Relaxed surfaces of CoIn2S4 (Fd-3m)

Miller indices refer to the conventional cell with roughly a = 10.6 Å. A slab's termination, or an adsorbate's site, needn't be the most stable one. Unless it was free, the lattice is the bulk crystal's, which may come from another functional.

A (310) slab (16 Co, 32 In and 64 S atoms), relaxed in r2SCAN+rVV10:
112
Lattice="10.5418 0 0 0 16.668 0 0 0 27.7062" pbc="T T F"
S 0.382 12.113 6.981
S 4.932 12.735 7.035
In 2.487 12.97 7.668
S 7.956 6.816 7.758
S 2.629 15.405 7.915
S 3.158 6.587 7.986
S 7.692 15.177 8.013
In 5.141 14.997 8.202
In 5.66 6.772 8.358
S 0.101 8.935 8.638
S 10.479 0.94 8.659
S 5.38 0.818 8.873
S 5.096 9.242 8.9
Co 5.343 11.502 8.918
In 2.548 8.926 9.044
In 7.993 0.811 9.068
In 10.271 11.368 9.222
S 7.893 3.326 9.461
Co 9.178 7.375 9.541
S 7.712 11.683 9.638
Co 1.234 15.959 9.645
S 2.467 3.288 9.737
S 3.017 11.596 9.765
In 10.376 3.134 9.853
Co 3.892 1.676 10.218
S 0.043 14.04 10.326
In 8.014 14.133 10.338
S 0.092 5.697 10.354
In 2.752 5.727 10.372
S 5.333 14.153 10.623
S 5.332 5.808 10.698
S 2.66 0.066 11.346
Co 6.691 4.04 11.259
S 7.861 8.364 11.285
In 5.258 8.417 11.439
S 2.689 8.19 11.466
Co 4.054 12.496 11.543
In 5.504 16.505 11.538
S 8.022 16.568 11.456
S 0.027 10.86 11.89
S 5.247 2.413 12.107
In 7.946 10.857 12.121
S 10.506 2.534 12.346
In 2.509 2.544 12.429
S 5.348 10.821 12.389
In 0.068 13.303 12.793
S 7.992 5.036 12.938
In 0.019 5.111 12.879
S 7.974 13.318 12.939
S 2.593 5.01 12.968
Co 1.357 9.283 12.997
Co 9.257 0.788 13.146
S 2.659 13.371 13.101
In 7.92 7.531 13.737
S 10.516 7.537 13.744
S 0.093 15.761 13.786
S 5.363 7.57 13.917
In 2.649 15.8 13.966
S 5.245 15.795 13.959
Co 3.986 5.876 14.557
S 7.93 9.961 14.602
S 7.864 1.654 14.735
Co 6.627 14.049 14.706
S 2.721 1.628 14.765
In 5.29 1.552 14.824
S 2.704 10.014 14.764
In 5.339 10.029 14.91
In 7.78 4.12 15.274
S 0.077 12.511 15.314
S 5.235 4.129 15.357
S 10.518 4.251 15.596
In 2.675 12.475 15.582
S 5.298 12.472 15.814
In 0.233 6.827 16.165
S 2.751 6.764 16.247
Co 9.325 10.836 16.16
S 7.96 15.142 16.238
In 10.529 14.915 16.264
Co 1.42 2.624 16.444
S 7.93 6.598 16.357
S 2.59 14.968 16.418
S 0.061 0.856 17.005
S 0.062 9.178 17.08
In 8.023 0.937 17.331
S 5.363 0.967 17.349
In 2.743 9.199 17.365
S 5.314 9.292 17.377
Co 9.163 4.987 17.485
In 5.105 3.529 17.85
S 8.288 11.736 17.939
S 7.737 3.375 17.966
Co 6.504 7.373 18.058
S 2.441 11.649 18.065
S 2.622 3.337 18.242
Co 3.907 15.957 18.162
In 5.001 11.964 18.481
In 2.722 5.853 18.635
In 7.819 14.406 18.659
S 0.109 5.846 18.83
Co 0.072 11.83 18.786
S 10.367 14.09 18.803
S 5.208 5.724 19.044
S 5.372 14.397 19.066
In 0.389 16.56 19.345
In 10.412 8.334 19.501
S 8.429 0.077 19.717
S 2.422 8.154 19.69
S 7.9 7.926 19.788
S 2.685 16.516 19.945
In 7.758 10.362 20.035
S 10.203 10.596 20.669
S 5.653 11.219 20.722

A (310) slab (16 Co, 32 In and 64 S atoms), relaxed in r2SCAN+rVV10 with the first 42 atoms held:
112
Lattice="10.5418 0 0 0 16.668 0 0 0 26.8887" pbc="T T F"
In 7.906 0.833 11.369
S 10.517 0.802 11.385
S 5.296 0.865 11.353
S 0.025 9.136 11.385
In 2.635 9.167 11.369
S 5.246 9.199 11.353
S 2.661 3.349 12.234
In 5.271 3.334 12.202
S 7.881 3.318 12.17
Co 6.589 7.501 12.202
S 2.661 11.652 12.17
In 5.271 11.668 12.202
S 7.881 11.683 12.234
Co 3.953 15.835 12.202
In 2.635 5.834 13.036
S 0.025 5.866 13.02
In 7.906 14.168 13.036
S 10.517 14.2 13.02
S 5.246 5.802 13.051
S 5.296 14.136 13.051
S 2.61 8.318 13.837
S 7.931 16.652 13.837
In 0 0 13.869
S 2.61 0.016 13.901
Co 9.224 4.167 13.869
In 0 8.334 13.869
S 7.931 8.35 13.901
Co 1.318 12.501 13.869
S 0.025 2.468 14.718
In 2.635 2.5 14.702
S 5.246 2.532 14.686
In 7.906 10.834 14.702
S 10.517 10.802 14.718
S 5.296 10.866 14.686
Co 6.589 0.833 15.536
S 2.661 4.985 15.504
In 5.271 5 15.536
Co 3.953 9.167 15.536
In 5.271 13.334 15.536
S 7.881 13.319 15.504
S 7.881 5.016 15.568
S 2.661 13.35 15.568
S 2.645 5.817 7.012
S 7.896 14.151 7.012
S 8.342 5.136 7.177
S 2.2 13.47 7.177
In 0.279 5.266 7.555
In 10.262 13.6 7.555
S 5.38 7.553 7.756
S 5.162 15.887 7.756
In 7.833 7.47 8.234
S -0.001 7.686 8.217
In 2.709 15.804 8.234
S 0.001 16.02 8.217
Co 2.267 7.687 8.313
Co 8.275 16.021 8.313
S 2.621 1.666 8.599
S 7.921 10 8.599
S 7.694 1.563 8.766
Co 4.12 5.863 8.77
S 2.847 9.897 8.766
Co 6.421 14.197 8.77
In 5.119 1.503 8.931
In 5.423 9.837 8.931
S 5.353 4.076 9.558
In 7.959 4.083 9.589
In 2.583 12.417 9.589
S 5.189 12.41 9.558
S 0.051 4.098 9.765
S 10.49 12.432 9.765
S 2.654 6.697 10.433
S 7.888 15.031 10.433
Co 1.452 2.386 10.486
Co 9.09 10.72 10.486
S 7.885 6.549 10.574
In 10.447 6.676 10.629
S 2.657 14.883 10.574
In 0.095 15.01 10.629
S 5.285 7.478 16.297
S 5.257 15.812 16.297
S 10.539 7.669 16.429
S 0.003 16.003 16.429
In 7.937 7.517 16.479
In 2.604 15.851 16.479
S 2.852 1.651 17.189
Co 1.276 5.831 17.206
S 7.69 9.985 17.189
Co 9.265 14.165 17.206
S 7.612 1.727 17.274
S 2.93 10.061 17.274
In 0.269 1.764 17.596
In 10.273 10.098 17.596
In 8.04 4.323 17.967
In 2.502 12.657 17.967
Co 5.197 1.899 18.058
S 5.463 4.154 18.111
Co 5.345 10.233 18.058
S 5.078 12.488 18.111
S 10.518 4.211 18.157
S 0.024 12.545 18.157
In 5.185 6.749 18.755
In 5.357 15.083 18.755
S 7.718 6.662 18.915
S 2.824 14.996 18.915
S 2.694 6.258 18.976
S 7.848 14.592 18.976
In 8.071 0.336 19.382
In 2.471 8.67 19.382
S 5.624 0.661 19.948
S 10.246 1.117 19.918
S 4.918 8.995 19.948
S 0.296 9.451 19.918

A (210) slab (12 Co, 24 In and 48 S atoms), relaxed in r2SCAN+rVV10 with the first 34 atoms held:
84
Lattice="10.5418 0 0 5.2709 11.7861 0 0 0 28.5282" pbc="T T F"
S 7.931 2.323 11.907
S 2.61 2.391 11.884
In 10.542 2.357 11.896
S 10.517 8.239 11.862
S 5.296 8.261 11.929
In 7.906 8.25 11.896
Co 3.953 0.589 12.485
S 10.567 4.703 13.041
In 2.635 4.714 13.074
S 5.246 4.726 13.108
In 5.271 10.607 13.074
S 7.881 10.574 13.086
S 13.202 10.641 13.063
Co 11.859 8.84 13.664
S 10.517 1.167 14.219
S 7.881 7.105 14.242
S 5.296 1.19 14.287
In 7.906 1.179 14.253
S 13.202 7.038 14.264
In 5.271 7.072 14.253
Co 9.224 5.304 14.842
In 5.271 3.536 15.431
S 7.881 3.502 15.443
S 2.661 3.57 15.42
S 5.296 9.418 15.398
In 7.906 9.429 15.431
S 10.517 9.44 15.465
Co 1.318 1.768 16.021
In 5.271 0 16.61
S 7.881 0.034 16.599
In 2.635 5.893 16.61
S 5.246 5.882 16.576
S 10.567 5.904 16.644
S 7.931 11.752 16.621
S 2.967 4.459 6.833
S 7.53 4.908 6.978
In 5.105 5.213 7.537
S 7.56 1.167 8.229
S 2.791 1.21 8.329
S 10.301 7.106 8.316
S 5.326 7.551 8.271
In 7.791 6.981 8.473
Co 7.9 3.391 8.681
In 5.183 1.417 8.867
In 2.28 3.64 9.049
S 13.13 9.496 9.312
S 10.304 3.557 9.534
S 8.088 9.511 9.527
S 5.562 3.753 9.636
In 10.665 9.251 9.6
Co 7.414 11.616 9.991
Co 3.896 7.743 10.092
S 2.614 5.768 10.59
In 13.202 11.717 10.563
In 10.553 5.9 10.657
S 10.541 0.035 10.751
S 7.94 5.934 10.799
S 10.572 11.672 10.809
Co 6.709 4.174 11.507
Co 14.621 10.113 17.262
In 8.032 2.365 17.716
S 13.223 8.314 17.703
S 10.576 2.505 17.754
S 5.319 2.302 17.853
In 10.583 8.232 17.867
S 7.956 8.321 17.888
Co 6.472 6.586 18.465
S 7.918 4.786 18.924
In 7.763 10.73 18.919
S 2.596 4.593 18.966
S 10.35 10.671 19.025
In 10.539 4.823 19.176
S 5.257 10.589 19.206
Co 3.869 2.816 19.62
Co 5.695 0.967 19.844
In 13.564 6.965 19.832
S 7.943 0.989 19.939
In 10.662 1.239 19.927
S 11.039 7.129 20.191
S 2.566 1.04 20.396
S 5.351 6.857 20.379
In 7.646 3.304 20.93
S 10.133 3.351 21.347
S 5.294 2.638 21.393

A (210) slab (12 Co, 24 In and 48 S atoms), relaxed in r2SCAN+rVV10 with the first 28 atoms held:
84
Lattice="10.5418 0 0 5.2709 11.7861 0 0 0 27.9277" pbc="T T F"
S 7.931 2.323 11.929
S 2.61 2.391 11.907
In 10.542 2.357 11.918
S 10.517 8.239 11.884
In 7.906 8.25 11.918
S 5.296 8.261 11.952
Co 3.953 0.589 12.507
In 2.635 4.714 13.097
S 5.246 4.726 13.13
S 10.567 4.703 13.063
In 5.271 10.607 13.097
S 7.881 10.574 13.108
S 13.202 10.641 13.086
Co 11.859 8.84 13.686
S 10.517 1.167 14.242
S 5.296 1.19 14.309
In 7.906 1.179 14.275
S 13.202 7.038 14.287
In 5.271 7.072 14.275
S 7.881 7.105 14.264
Co 9.224 5.304 14.865
S 2.661 3.57 15.443
S 5.296 9.418 15.42
In 5.271 3.536 15.454
S 7.881 3.502 15.465
In 7.906 9.429 15.454
S 10.517 9.44 15.488
Co 1.318 1.768 16.043
S 2.93 4.418 6.968
S 5.288 10.924 7.036
S 7.548 4.914 7.074
S 10.995 10.578 7.151
In 13.51 10.653 7.517
In 5.105 5.057 7.663
S 2.677 1.074 8.295
S 5.233 7.418 8.331
S 7.693 1.261 8.401
S 10.318 7.033 8.366
In 5.136 0.92 8.55
In 7.761 7.019 8.528
Co 7.97 3.479 8.816
Co 6.495 11.152 8.896
In 2.357 3.427 9.153
In 10.55 9.314 9.376
S 7.937 9.425 9.547
S 5.554 3.449 9.606
S 10.336 3.561 9.61
S 13.151 9.377 9.7
Co 3.956 7.585 10.192
In 10.583 5.925 10.648
In 7.873 0.014 10.729
S 2.639 5.707 10.663
S 10.465 0.018 10.778
S 7.915 5.886 10.836
S 10.567 11.631 10.835
Co 6.626 4.124 11.441
In 10.516 11.728 16.476
In 2.631 5.86 16.571
S 10.571 6.02 16.598
S 5.253 5.84 16.665
S 7.907 0.004 16.818
S 2.661 0.151 16.776
Co 14.555 9.981 17.199
S 10.489 2.479 17.744
S 13.222 8.218 17.712
S 5.304 2.216 17.907
S 8.005 8.337 17.911
In 10.646 8.305 17.936
In 7.907 2.906 17.962
Co 3.035 2.235 18.522
Co 6.556 6.569 18.526
Co 6.764 0.381 18.797
S 2.51 4.453 18.912
In 10.542 4.963 18.882
In 7.726 10.632 18.971
S 10.414 10.609 19.028
S 5.191 10.243 19.133
S 8.068 4.955 19.308
In 10.347 0.839 19.631
In 13.607 6.865 19.837
S 8.054 1.495 20.235
S 11.134 7.056 20.243
S 2.24 0.997 20.317
S 5.359 6.738 20.407

A (311) slab (16 Co, 32 In and 64 S atoms), relaxed in r2SCAN+rVV10:
112
Lattice="12.911 0 0 -4.3037 14.2736 0 0 0 27.0539" pbc="T T F"
S 7.603 5.84 7.689
S 6.332 10.028 7.681
S 8.7 2.642 7.757
S 5.492 13.307 7.753
S 1.332 6.236 7.898
S -0.871 13.367 7.862
In 7.858 0.412 8.037
S 0.19 9.711 7.992
S 2.263 2.711 8.071
In 6.743 7.868 8.628
In 10.706 1.283 8.748
In 4.095 1.266 8.964
In 3.205 4.92 8.977
In 2.145 8.385 8.981
In 0.874 11.9 8.971
Co 7.552 4.197 9.122
Co 5.378 11.372 9.113
Co -0.402 5.727 9.295
Co -2.602 12.839 9.282
S 10.744 7.089 9.386
S -3.224 10.707 9.383
S 0.009 0.098 9.502
S -1.053 3.525 9.508
S 5.35 3.495 9.519
S 3.157 10.752 9.533
S 4.366 7.159 9.592
S 1.956 14.213 9.757
In -1.203 9.313 10.125
In 1.072 2.333 10.34
S 9.704 0.981 11.109
S 7.447 8.077 11.104
S 6.46 11.714 11.147
S 8.618 4.503 11.171
S 1.005 8.115 11.24
S 3.152 0.995 11.289
S 2.15 4.544 11.275
S -0.092 11.583 11.267
Co 7.545 0.325 11.664
In 9.684 6.796 11.703
Co 5.301 7.444 11.707
In 8.607 10.375 11.686
In 10.757 3.266 11.908
In 7.538 13.944 11.893
In 4.338 3.27 11.989
In 2.118 10.356 11.988
Co -1.091 13.274 12.444
Co 1.119 6.199 12.518
S -2.235 9.046 12.55
S -0.057 1.941 12.659
S -1.09 5.518 12.669
S -3.277 12.629 12.67
S 6.447 1.981 12.793
S 3.223 12.604 12.774
S 5.341 5.467 12.879
S 4.211 9.103 12.858
In 5.383 11.306 13.5
In 7.528 4.266 13.553
S 8.7 6.468 14.196
S 7.57 10.104 14.175
S 9.688 2.967 14.28
S 6.464 13.59 14.261
S 3.277 2.942 14.384
S 1.09 10.053 14.385
S 0.057 13.631 14.394
S 2.235 6.525 14.503
Co -1.119 9.372 14.536
Co 1.091 2.298 14.61
In 10.793 5.216 15.066
In 2.154 12.305 15.146
In 8.573 12.301 15.064
In 5.373 1.627 15.161
Co 7.61 8.128 15.347
Co 9.67 0.972 15.39
In 4.304 5.196 15.367
In 3.227 8.776 15.351
S 1.151 0.303 15.765
S 0.092 3.988 15.786
S -1.005 7.456 15.814
S -2.15 11.027 15.779
S 7.51 0.317 15.945
S 6.451 3.857 15.907
S 5.464 7.494 15.95
S 4.293 11.068 15.883
In -1.072 13.239 16.714
In 1.203 6.259 16.928
S 10.955 1.358 17.296
S 9.754 4.82 17.521
S 8.545 8.412 17.462
S 1.053 12.046 17.546
S 7.561 12.077 17.534
S 4.294 1.199 17.552
S 3.224 4.864 17.671
S 2.167 8.482 17.668
Co 2.602 2.732 17.772
Co 0.402 9.844 17.759
Co 7.533 4.199 17.941
Co 5.359 11.374 17.932
In 0.209 0.031 18.09
In -0.874 3.672 18.083
In -2.145 7.186 18.073
In -3.205 10.651 18.077
In 6.509 0.015 18.306
In 6.168 7.703 18.426
In 9.357 0.886 19.016
S -2.263 12.861 18.983
S -0.19 5.861 19.062
S 0.871 2.204 19.192
S -1.332 9.335 19.156
S 7.419 2.264 19.301
S 4.211 12.929 19.297
S 6.579 5.543 19.373
S 5.307 9.732 19.365

A (110) slab (8 Co, 16 In and 32 S atoms, net moment 0.6 μB), relaxed in r2SCAN+rVV10 with the first 28 atoms held:
56
Lattice="7.4542 0 0 0 10.5418 0 0 0 27.4203" pbc="T T F"
In 3.727 0 10.933
S 3.727 2.61 10.897
S 0 2.661 10.897
In 0 5.271 10.933
S 0 7.881 10.968
S 3.727 7.931 10.968
Co 0 1.318 12.796
Co 3.727 3.953 12.796
S 1.828 5.296 12.796
S 5.626 5.296 12.796
In 1.864 7.906 12.796
In 5.591 7.906 12.796
S 1.899 10.517 12.796
S 5.555 10.517 12.796
S 0 7.881 14.624
S 3.727 7.931 14.624
In 3.727 0 14.66
S 3.727 2.61 14.695
S 0 2.661 14.695
In 0 5.271 14.66
S 1.899 0.025 16.523
S 5.555 0.025 16.523
In 1.864 2.635 16.523
In 5.591 2.635 16.523
S 1.828 5.246 16.523
S 5.626 5.246 16.523
Co 3.727 6.589 16.523
Co 0 9.224 16.523
S 3.727 7.846 7.043
S 0 7.967 7.037
S 3.727 2.173 7.189
S 0 3.105 7.195
In 0 5.604 7.563
In 3.727 10.217 7.562
In 1.865 2.636 8.953
In 5.589 2.636 8.953
Co 3.727 6.774 9
Co 0 9.047 8.996
S 1.961 5.298 9.136
S 5.493 5.298 9.136
S 1.77 10.518 9.134
S 5.684 10.518 9.134
S 0 7.84 18.228
S 3.727 8.058 18.206
S 3.727 2.732 18.338
S 0 2.571 18.394
In 3.727 0.159 18.52
In 0 5.177 18.53
Co 3.727 5.154 18.764
Co 0 0.463 19.304
In 1.877 7.933 19.855
In 5.577 7.933 19.855
S 1.926 5.521 20.235
S 5.528 5.521 20.235
S 1.885 10.345 20.395
S 5.569 10.345 20.395
